Relaxed structures: amorphous Ta89Sr11 oxide

A learned potential made each cell by melting and quenching, and DFT then relaxed it at 0 K.

A cell of the glass, with its volume free (O68Sr3Ta26), relaxed in r2SCAN+rVV10:
97
Lattice="10.9696 0 0 0 10.9696 0 0 0 10.9696" pbc="T T T"
O 4.533 2.954 0.002
O 6.121 8.2 0.256
O 9.902 9.611 0.34
O 9.599 1.408 0.392
Ta 10.888 2.764 0.412
O 0.021 4.704 0.714
O 2.916 10.941 0.661
Ta 4.232 4.678 0.809
O 1.493 6.898 1.078
Ta 8.617 10.902 1.238
Ta 6.044 2.283 1.297
Ta 8.883 5.806 1.528
Ta 4.834 8.177 1.693
O 4.543 6.316 1.876
O 7.517 1.353 2.025
O 2.699 4.389 2.008
O 5.43 10.098 2.008
O 5.814 3.92 2.095
O 4.591 1.5 2.239
O 0.37 2.54 2.245
O 7.425 6.497 2.243
O 3.165 8.964 2.331
Ta 1.191 5.483 2.51
O 10.324 6.518 2.546
Ta 3.623 10.877 2.537
O 8.878 4.159 2.583
O 10.351 10.831 2.648
O 7.974 9.808 2.727
Sr 0.685 8.616 2.925
O 2.049 0.688 3.277
Ta 0.238 1.184 3.537
O 5.661 8.086 3.476
O 1.864 6.603 3.767
Ta 6.489 9.813 3.902
O 0.36 4.423 3.983
Sr 5.748 5.569 3.967
O 4.387 10.312 4.307
O 9.548 2.042 4.383
Ta 9.445 4.082 4.395
O 6.501 0.645 4.781
O 1.92 9.703 4.951
O 7.638 4.193 5.191
O 9.475 5.771 5.339
O 7.289 9.169 5.448
O 0.394 0.715 5.451
O 10.88 8.333 5.507
O 4.955 2.833 5.677
Sr 0.896 6.024 6.023
Ta 3.501 9.748 6.002
O 4.171 8.034 6.13
O 3.428 5.214 6.207
O 9.421 10.563 6.239
O 10.138 3.463 6.339
Ta 0.443 9.844 6.341
Ta 5.965 1.424 6.409
Ta 9.669 1.657 6.425
O 6.165 6.063 6.356
Ta 7.998 5.495 6.675
O 4.631 0.117 6.784
O 2.368 2.241 6.829
O 7.844 1.754 6.923
O 8.245 7.37 6.979
Ta 3.727 3.584 7.112
Ta 8.346 9.206 7.148
O 2.116 9.708 7.407
Ta 4.612 6.658 7.5
O 10.831 1.294 7.914
O 6.966 10.227 7.915
O 9.546 5.548 8.009
O 10.373 9.159 8.004
O 5.199 2.48 8.14
O 7.364 4.334 8.127
O 4.725 4.891 8.336
O 2.966 7.08 8.404
Ta 1.423 2.253 8.611
O 2.334 3.902 8.555
O 5.718 7.735 8.563
O 2.521 0.732 8.968
O 8.362 8.658 9.229
O 10.768 3.464 9.41
Ta 6.129 3.762 9.409
O 0.439 6.74 9.418
O 4.79 10.198 9.576
Ta 10.056 5.242 9.735
Ta 6.444 9.232 9.674
Ta 10.241 8.485 9.876
O 1.263 9.049 10.022
Ta 2.926 10.185 9.978
Ta 2.224 7.08 10.267
O 6.947 2.469 10.538
O 3.058 5.423 10.512
O 1.434 2.078 10.65
O 5.787 5.171 10.622
O 8.575 4.696 10.763
O 3.555 8.329 10.848
O 9.512 6.96 10.875
O 7.384 10.522 10.868

A cell of the glass, with its volume free (O68Sr3Ta26), relaxed in r2SCAN+rVV10:
97
Lattice="11.06 0 0 0 11.06 0 0 0 11.06" pbc="T T T"
Ta 5.196 2.03 0.075
O 1.249 8.327 0.302
O 9.069 1.889 0.501
Ta 7.971 4.004 0.628
O 6.819 8.598 0.595
O 10.608 10.899 0.584
O 4.363 5.554 0.686
O 9.978 4.281 0.77
O 1.065 2.565 1.048
O 9.287 7.191 0.973
Ta 5.63 7.028 1.098
O 4.611 0.838 1.259
O 6.932 5.38 1.258
O 6.528 2.618 1.429
O 4.002 8.006 1.452
O 1.612 10.233 1.803
Ta 10.456 2.788 1.856
O 1.698 6.372 2.119
Ta 8.279 8.073 2.125
Ta 2.201 8.223 2.086
O 8.977 9.817 2.06
Ta 10.741 10.381 2.532
O 8.572 3.316 2.562
O 2.846 3.81 2.647
O 6.499 7.322 2.743
O 10.802 1.162 2.964
Sr 3.002 1.385 2.959
O 0.289 8.541 2.998
Ta 7.09 2.172 3.26
O 11.053 3.874 3.351
Ta 1.776 4.961 3.482
O 7.805 0.541 3.63
O 9.032 7.472 3.78
O 2.745 8.639 3.839
O 5.332 1.957 3.974
O 10.026 10.083 4.427
O 3.199 5.881 4.471
O 0.511 6.294 4.63
O 7.25 3.323 4.787
Ta 10.734 7.888 4.809
O 2.115 0.211 4.929
O 4.674 9.854 4.918
O 1.621 3.652 5.068
Sr 7.681 5.874 5.216
O 9.523 1.689 5.326
Ta 10.656 3.205 5.364
Ta 8.668 11.009 5.423
O 7.369 9.482 5.465
Ta 2.706 9.683 5.481
O 5.516 7.271 5.652
Ta 5.694 2.704 5.844
O 5.293 4.567 5.864
O 9.661 4.562 5.857
O 0.98 8.874 5.876
O 3.832 2.178 6.027
Ta 4.039 6.039 6.077
O 6.953 0.995 6.245
Ta 5.721 9.113 6.262
O 9.558 7.774 6.351
Ta 2.365 3.05 6.833
O 0.466 2.684 6.983
O 3.166 7.441 6.997
O 9.329 10.484 7.099
O 2.886 4.8 7.161
O 3.818 9.834 7.172
O 7.291 5.527 7.549
O 6.033 2.673 7.73
O 6.481 10.176 7.924
Ta 9.813 8.699 8.018
O 5.533 8.027 8.07
Ta 6.879 1.013 8.252
O 2.588 2.271 8.539
O 8.556 1.7 8.736
O 0.001 7.606 8.673
Ta 3.575 8.497 8.673
O 4.803 4.852 8.936
O 8.262 8.178 8.916
O 2.049 9.515 9.085
Ta 6.743 5.233 9.195
O 10.556 10.159 9.404
O 5.543 0.969 9.631
O 3.06 6.885 9.649
Ta 6.589 8.934 9.628
O 11.034 1.784 9.671
O 4.726 9.278 10.028
O 7.812 10.627 10.005
Ta 9.427 0.658 10.126
O 1.645 4.398 10.097
O 8.44 5.099 10.102
Ta 1.651 2.365 10.21
Ta 3.456 5.107 10.184
O 6.218 6.872 10.162
O 6.656 3.449 10.263
Sr 10.893 6.175 10.561
O 2.214 0.582 10.704
Ta 1.114 10.087 10.652
O 3.65 3.073 10.836

A cell of the glass, with its volume free (O69Sr4Ta26), relaxed in r2SCAN+rVV10:
99
Lattice="11.3589 0 0 0 11.3589 0 0 0 11.3589" pbc="T T T"
Ta 3.838 6.037 0.301
O 9.423 7.442 0.394
O 0.683 8.024 0.446
O 4.827 10.977 0.497
O 1.177 0.022 0.61
Ta 8.818 5.596 0.679
O 6.162 2.798 0.762
O 9.641 9.793 0.843
Ta 10.749 0.004 0.937
O 4.924 7.528 0.873
Ta 3.105 11.015 1.108
O 2.838 1.689 1.25
Sr 6.921 0.276 1.306
O 2.286 5.715 1.269
O 5.207 5.234 1.647
O 10.688 5.843 1.747
O 7.533 6.676 1.723
Ta 10.618 8.202 1.718
O 8.317 4.158 1.816
Ta 6.465 3.769 2.337
O 2.885 9.665 2.397
O 10.357 0.85 2.54
Ta 5.879 6.965 2.535
O 0.04 9.914 2.466
O 6.232 8.944 2.621
Ta 0.895 5.649 2.713
O 1.178 7.554 2.949
Ta 2.797 2.393 2.967
O 4.658 3.079 2.989
O 3.963 0.599 3.142
O 1.717 3.944 3.062
O 6.917 2.254 3.422
O 3.911 7.172 3.367
O 9.879 7.853 3.464
O 6.544 5.264 3.623
O 1.421 1.276 3.754
O 6.318 11.19 3.796
Ta 2.697 8.456 3.937
Ta 0.278 11.189 3.892
Ta 5.302 1.454 4.188
O 11.34 5.755 4.379
Ta 5.984 9.403 4.447
O 6.216 7.42 4.58
O 1.477 9.985 4.705
O 3.562 2.452 4.949
O 4.191 9.402 4.917
Ta 10.138 7.031 5.237
O 8.568 6.17 5.395
O 10.579 11.276 5.422
Ta 6.546 5.624 5.542
O 2.014 7.528 5.611
O 4.774 4.912 5.693
O 8.325 0.975 5.831
O 10.148 2.965 5.792
O 7.312 9.66 5.821
O 7.257 3.849 5.894
O 5.485 1.113 6.023
O 1.49 3.637 6.071
O 9.989 8.822 6.063
Ta 8.92 10.558 6.251
Ta 3.36 3.776 6.369
Ta 8.524 2.706 6.714
O 11.167 6.385 6.892
Ta 0.192 2.67 7.126
O 6.621 6.624 7.145
Sr 0.915 10.208 7.192
O 1.115 1.156 7.378
Ta 1.69 6.81 7.352
O 2.868 5.397 7.466
O 3.898 2.573 7.635
Ta 5.304 1.202 7.945
O 7.237 1.612 7.998
O 8.986 4.484 7.956
O 9.815 1.965 8.107
O 9.072 10.76 8.061
O 2.284 8.41 8.185
O 4.822 10.889 8.307
O 0.345 3.938 8.522
O 6.312 4.432 8.623
Ta 7.372 6.117 8.823
O 9.151 6.868 8.781
Ta 10.498 5.4 8.858
O 0.693 6.663 9.192
Ta 8.583 1.092 9.518
O 0.165 9.476 9.473
O 6.751 7.618 9.649
O 5.233 1.951 9.739
Sr 9.017 9.017 9.884
Sr 4.987 9.199 10.105
Ta 1.53 8.429 10.159
O 7.88 2.594 10.296
Ta 6.046 3.528 10.271
O 3.172 7.152 10.306
O 7.571 11.088 10.3
O 4.46 4.568 10.63
O 10.083 5.001 10.623
O 7.437 5.228 10.735
O 10.022 0.903 10.805
O 2.713 9.769 10.899

A cell of the glass, with its volume free (O68Sr3Ta26), relaxed in r2SCAN+rVV10:
97
Lattice="10.9229 0 0 0 10.9229 0 0 0 10.9229" pbc="T T T"
O 8.782 4.803 0.1
O 4.875 9.913 0.056
O 0.934 6.928 0.387
O 2.913 1.291 0.58
O 2.934 3.914 0.571
O 7.746 9.864 0.701
O 3.732 6.629 0.834
O 5.209 1.825 1.08
Ta 8.957 0.46 1.24
O 2.245 9.567 1.179
Ta 1.207 0.12 1.264
O 10.913 4.733 1.258
O 7.01 6.72 1.292
O 10.349 1.872 1.35
O 7.859 2.193 1.495
O 10.428 10.252 1.701
Ta 9.5 3.577 1.796
Ta 3.261 2.593 2.059
Sr 4.686 8.496 2.083
Sr 1.83 5.912 2.495
O 1.781 1.266 2.712
Ta 6.336 1.476 2.698
O 4.414 4.149 2.721
O 8.244 4.741 2.691
O 5.848 10.462 2.714
O 9.528 7.264 2.927
Ta 7.716 6.496 3.021
O 8.096 0.41 3.069
O 2.042 3.588 3.229
O 4.319 1.588 3.379
O 6.87 8.268 3.394
O 10.299 3.398 3.475
O 6.563 3.008 3.746
O 3.17 7.64 3.694
O 6.241 5.903 4.114
Ta 7.125 9.939 4.195
Ta 0.876 2.424 4.28
O 10.63 0.881 4.382
Ta 5.277 4.322 4.38
O 0.654 9.228 4.526
O 9.043 9.398 4.554
O 0.85 6.765 4.738
Ta 10.124 7.595 4.7
O 6.145 0.634 4.808
Ta 2.346 8.436 5.076
O 2.423 1.595 5.229
O 8.733 6.333 5.207
O 3.497 9.976 5.16
Ta 4.153 0.884 5.309
O 3.798 5.24 5.332
Ta 10.374 10.49 5.648
O 4.739 2.863 5.652
O 0.407 3.133 5.91
O 6.596 9.175 5.896
O 6.68 4.237 6.229
O 10.222 8.478 6.58
O 8.92 0.177 6.684
O 2.683 7.602 6.732
O 0.922 10.759 6.826
Ta 8.054 5.343 6.882
O 4.722 1.016 7.128
Ta 3.431 5.781 7.102
O 5.257 6.821 7.053
O 9.589 4.445 7.262
O 1.742 4.911 7.276
Ta 5.483 2.78 7.479
O 8.145 7.284 7.525
Ta 6.356 8.211 7.48
Ta 0.449 3.608 7.776
O 7.312 2.246 7.926
O 4.524 4.376 7.865
O 1.793 2.309 8.241
O 10.246 1.749 8.273
O 5.34 9.386 8.441
Ta 8.487 0.882 8.463
Ta 9.808 8.253 8.466
Ta 1.191 0.561 8.634
O 7.387 5.173 8.66
O 8.124 9.683 8.724
O 0.159 6.934 8.772
O 0.029 9.653 8.947
O 3.281 6.22 9.125
O 2.953 0.036 9.196
O 4.685 2.381 9.268
O 0.279 4.4 9.514
O 6.4 0.515 9.655
O 6.563 7.648 9.691
Sr 2.314 8.349 9.857
O 9.067 7.155 10.129
Ta 6.595 9.599 10.157
O 8.924 0.822 10.285
Ta 4.46 0.875 10.334
O 0.699 0.619 10.443
Ta 7.36 5.959 10.408
Ta 10.588 5.871 10.535
Ta 3.928 5.248 10.613
O 5.756 4.917 10.683

A cell of the glass, with its volume free (O68Sr3Ta26), relaxed in r2SCAN+rVV10:
97
Lattice="11.1037 0 0 0 11.1037 0 0 0 11.1037" pbc="T T T"
Ta 1.701 7.314 0.047
O 2.599 5.567 0.389
O 2.351 10.847 0.41
O 8.921 4.779 0.496
O 6.427 7.846 0.561
O 5.142 10.234 0.609
O 0.051 6.127 0.9
Ta 6.965 9.68 1.004
O 1.895 2.479 1.146
Ta 1.405 4.246 1.187
O 6.2 5.503 1.241
Ta 9.357 0.453 1.506
O 0.213 0.078 1.573
O 7.271 0.476 1.612
O 6.888 2.969 1.643
O 8.97 9.692 1.569
O 4.079 1.292 1.895
Ta 7.725 4.613 1.873
O 1.753 7.764 1.96
Ta 2.288 0.715 2.099
Ta 6.063 7.198 2.394
O 4.314 7.807 2.361
Sr 10.487 7.981 2.504
O 0.114 4.095 2.626
Ta 5.777 1.736 2.73
O 6.77 8.905 2.819
O 9.528 1.781 2.856
O 2.535 4.357 2.945
O 8.06 6.449 2.885
O 2.586 10.233 3.054
Ta 2.799 8.305 3.518
O 4.977 3.235 3.571
O 1.511 1.622 3.692
O 8.325 4.162 3.796
O 5.588 5.916 3.826
O 5.186 0.254 3.924
O 7.167 1.674 4.037
Ta 1.054 3.348 4.146
Ta 4.006 4.814 4.221
O 3.145 6.556 4.347
O 1.088 8.301 4.483
Ta 8.821 2.264 4.621
O 10.287 6.622 4.627
Ta 8.629 5.879 4.781
O 3.978 9.038 4.936
O 10.567 3.2 5.125
O 2.45 3.85 5.383
O 9.269 0.696 5.551
Ta 4.672 10.758 5.582
O 7.562 7.077 5.755
O 4.504 4.909 6.069
O 7.801 2.907 6.221
Ta 0.56 7.517 6.177
Sr 5.06 7.362 6.317
O 11.038 10.022 6.316
O 2.885 10.982 6.364
O 1.416 5.946 6.518
O 4.953 1.359 6.586
O 8.944 5.126 6.576
O 5.945 9.831 6.554
O 10.037 7.506 7.143
O 1.798 8.519 7.218
Ta 9.8 0.067 7.267
Ta 2.936 4.734 7.294
O 0.571 1.16 7.437
Ta 1.498 10.415 7.432
O 8.496 9.858 7.541
Ta 8.333 6.785 7.741
Ta 8.16 3.594 7.889
O 1.365 3.732 8.018
O 9.424 1.89 8.126
O 3.623 6.175 8.182
O 6.789 7.786 8.209
O 3.958 3.413 8.288
O 7.235 5.282 8.31
Ta 5.142 1.907 8.357
O 6.573 0.532 8.482
Ta 6.81 9.82 8.482
Ta 0.155 2.625 8.823
O 6.685 2.958 8.879
O 9.793 4.145 8.931
O 10.777 10.388 8.862
O 4.933 9.388 8.989
O 2.106 10.296 9.239
O 9.082 6.75 9.526
O 4.2 0.86 9.605
O 0.736 6.515 9.626
O 0.972 1.459 10.001
Sr 5.287 6.399 9.993
Ta 10.334 5.555 10.32
O 7.519 9.754 10.259
Ta 3.861 10.168 10.327
O 0.386 3.901 10.613
O 3.252 8.247 10.642
Ta 0.482 10.75 10.6
O 9.727 0.668 10.823
O 0.459 8.873 11.06

A cell of the glass, with its volume free (O68Sr3Ta26), relaxed in r2SCAN+rVV10:
97
Lattice="11.4079 0 0 0 11.4079 0 0 0 11.4079" pbc="T T T"
O 4.469 0.075 0.095
Ta 4.429 6.641 0.199
O 0.924 7.347 0.184
O 2.091 0.534 0.508
O 10.307 2.997 0.678
Ta 9.59 4.809 0.692
O 9.802 10.573 0.815
Ta 9.78 1.181 0.914
O 2.254 9.296 0.99
O 7.982 1.155 1.12
O 5.755 5.65 1.324
O 8.303 7.97 1.439
O 5.429 2.823 1.635
Ta 3.532 10.779 1.565
O 8.125 4.022 1.699
O 3.497 6.99 1.839
O 10.22 5.958 1.93
O 4.766 9.267 1.931
Ta 1.369 7.702 1.958
Sr 7.329 10.289 2.039
Ta 6.356 4.209 2.274
O 10.746 1.037 2.572
O 11.152 8.353 2.633
O 4.69 0.222 2.854
Ta 9.352 7.647 2.941
O 1.32 6.043 2.965
O 2.169 10.968 2.985
Ta 0.95 0.815 3.527
Ta 4.431 8.103 3.451
O 6.098 7.309 3.696
O 2.385 8.22 3.715
O 1.938 2.33 3.892
O 8.484 6.21 3.894
O 8.766 9.076 3.943
O 6.131 4.598 4.121
O 7.014 0.104 4.318
O 4.66 9.604 4.598
Ta 5.246 0.094 4.7
Ta 1.896 6.49 4.717
O 3.913 6.695 4.917
O 0.441 0.15 5.13
O 4.394 1.786 5.102
Ta 6.986 6.07 5.079
O 2.285 4.693 5.293
O 0.208 7.104 5.387
Ta 2.892 2.905 5.601
Sr 8.592 10.481 6.079
O 8.406 6.72 6.341
O 5.989 7.23 6.257
O 1.478 2.132 6.499
O 6.929 4.632 6.515
O 2.313 7.477 6.54
O 5.728 10.989 6.636
O 2.946 11.238 6.714
Ta 4.235 7.199 6.91
Ta 0.951 0.352 7.117
Ta 0.433 8.003 7.146
O 0.818 9.823 7.08
O 10.499 0.628 7.281
O 8.16 2.131 7.266
O 3.736 3.295 7.262
O 9.964 8.517 7.329
O 10.939 6.171 7.84
Ta 4.3 10.656 7.81
O 4.446 8.754 7.928
Ta 8.985 6.941 8.045
Ta 7.422 3.72 8.056
O 4.187 5.802 8.068
O 8.814 4.983 8.469
O 10.723 2.932 8.578
Ta 9.383 1.482 8.706
O 8.754 11.008 8.817
O 1.467 0.847 8.901
O 1.819 4.485 8.898
Ta 11.384 4.638 8.918
O 7.369 7.329 8.933
O 1.218 7.76 8.863
O 5.77 3.657 9.009
Ta 3.785 4.076 9.022
O 4.631 0.578 9.058
O 2.856 10.188 9.587
O 8.169 2.603 9.706
O 9.527 8.148 9.927
O 3.422 2.54 10.136
Ta 2.877 0.699 10.234
O 0.132 9.822 10.234
O 10.174 0.816 10.418
Ta 1.737 8.732 10.39
Ta 9.647 10.12 10.36
O 3.357 7.677 10.475
O 10.91 5.085 10.609
O 4.048 5.067 10.679
Sr 6.078 1.866 10.925
Ta 7.76 7.718 10.85
O 7.782 9.659 10.942
O 8.34 5.88 11.136
O 5.903 7.707 11.132
